Relaxed structures from a DFT study of N on O's site in amorphous In-Ga-Zn oxide (In:Ga:Zn = 1:1:4)

They can include metastable forms and reference structures, such as a clean host or a free molecule. Learned potentials proposed many of the starting structures, and made any amorphous part.

A periodic cell (Ga12In12NO83Zn48, charge -1), relaxed in HSE06:
156
Lattice="12.4251 0 0 0 12.4251 0 0 0 12.4251" pbc="T T T"
Zn 5.706 1.682 0.303
Zn 4.029 4.457 0.31
Zn 5.92 9.353 0.3
O 4.066 0.527 0.414
Zn 10.699 3.341 0.542
O 9.723 10.205 0.485
O 2.157 3.531 0.586
O 2.252 10.808 0.571
N 5.596 3.545 0.836
Ga 1.146 12.34 0.815
Zn 7.467 4.016 0.875
Ga 10.545 8.605 0.852
O 11.211 5.178 1.04
O 4.27 8.493 1.042
O 11.744 12.096 1.135
In 0.942 5.366 1.247
O 2.995 6.015 1.153
Zn 7.609 6.938 1.245
O 12.309 8.727 1.266
O 9.008 0.389 1.487
O 9.502 7.378 1.708
Zn 8.409 10.883 1.722
O 6.801 9.933 1.885
Zn 3.319 9.973 2.115
O 1.499 0.95 2.225
O 10.879 2.487 2.214
Ga 2.173 2.662 2.197
Ga 10.659 0.69 2.261
Zn 4.409 0.535 2.401
O 6.188 1.219 2.406
O 8.25 4.61 2.602
In 4.098 7.04 2.597
Zn 5.487 3.165 2.749
Zn 10.748 6.125 2.711
O 6.286 6.867 2.716
O 0.372 6.495 3.022
O 3.699 2.335 3.101
O 1.097 3.85 3.11
Zn 7.767 0.603 3.194
O 2.673 8.584 3.281
Zn 6.639 8.725 3.317
O 3.702 11.462 3.332
Zn 9.452 3.394 3.37
In 0.546 8.6 3.36
O 0.635 10.691 3.634
O 8.875 11.35 3.572
Zn 1.83 12.148 3.888
O 11.116 0.546 4.033
Zn 7.195 5.458 3.99
Zn 12.411 2.463 4.088
O 10.983 8.96 4.076
O 8.266 2.014 4.424
Zn 1.539 5.371 4.403
O 9.89 6.182 4.418
O 3.393 6.255 4.373
O 5.79 4.1 4.464
O 5.282 8.96 4.727
In 11.255 10.98 4.657
O 10.825 3.348 4.801
O 8.068 8.683 4.833
Zn 4.827 10.97 4.872
O 1.477 1.325 4.983
Zn 3.191 2.332 5
Ga 9.806 7.902 4.995
Ga 8.21 10.571 5.053
Zn 9.948 1.596 5.286
Zn 6.6 2.463 5.398
In 3.274 8.367 5.351
O 6.653 11.483 5.433
O 4.872 1.633 5.729
Zn 10.917 5.075 5.651
O 2.665 4.096 5.823
O 1.229 8.567 5.834
In 4.542 5.118 5.87
O 0.311 5.766 6.027
O 7.021 6.026 5.963
O 3.249 10.529 6.062
O 9.659 10.698 6.178
In 6.425 7.987 6.306
O 12.397 11.586 6.421
O 4.491 7.138 6.632
Zn 1.361 10.28 6.75
Zn 12.382 7.545 6.809
O 10.371 7.843 6.773
In 0.885 0.989 7.034
O 10.268 1.228 7.08
O 0.268 2.9 7.181
O 7.351 2.981 7.199
Zn 7.944 4.881 7.238
Zn 6.88 11.48 7.318
O 9.873 4.927 7.359
Zn 4.338 2.092 7.451
In 1.393 4.611 7.453
O 7.188 9.461 7.546
Zn 10.77 11.852 7.527
Zn 9.172 9.138 7.744
O 2.833 0.71 7.795
O 4.551 4.168 7.848
Zn 3.754 11.32 7.773
Zn 10.988 3.323 7.919
Zn 8.652 1.799 7.986
Zn 4.019 7.284 8.508
O 3.934 9.289 8.511
O 5.473 11.519 8.635
O 7.977 0.076 8.655
O 2.487 6.051 8.719
In 10.436 6.432 8.733
Zn 6.145 3.46 8.756
O 1.098 10.37 8.789
O 12.226 4.924 8.861
O 12.18 7.695 8.86
O 10.237 10.496 8.876
O 12.316 0.507 9.005
O 8.868 7.716 9.181
O 5.122 1.891 9.281
O 9.793 2.648 9.345
O 5.762 7.507 9.357
Zn 11.835 9.491 9.428
O 7.362 4.746 9.453
In 5.876 9.583 9.46
Zn 3.565 4.607 9.622
Zn 3.245 1.316 9.671
Zn 6.249 0.433 9.826
Zn 2.625 9.621 9.777
Ga 8.937 11.452 9.811
O 2.483 3.045 9.969
Zn 1.179 6.855 9.973
Ga 0.933 11.865 10.073
Zn 11.16 1.556 10.165
O 2.861 11.791 10.24
O 7.837 10.134 10.403
Zn 8.829 3.929 10.481
O 10.267 5.312 10.56
Ga 12.001 4.659 10.655
In 6.482 6.186 10.747
Ga 8.616 8.496 10.838
O 9.94 0.06 11.023
O 4.411 5.685 11.123
O 2.115 8.298 11.079
O 12.274 10.559 11.14
O 4.931 10.23 11.321
O 11.9 2.97 11.378
Zn 1.439 2.57 11.496
O 0.784 5.711 11.524
O 10.252 7.995 11.539
O 0.994 0.655 11.578
O 6.848 0.663 11.567
O 7.139 8.004 11.91
Ga 3.737 11.486 11.866
Zn 3.466 7.26 12.065
Ga 10.9 11.347 12.134
Zn 8.539 1.158 12.201
O 8.913 3.036 12.234
O 7.912 5.61 12.218
Zn 9.872 6.126 12.29
Zn 1.026 9.32 12.316
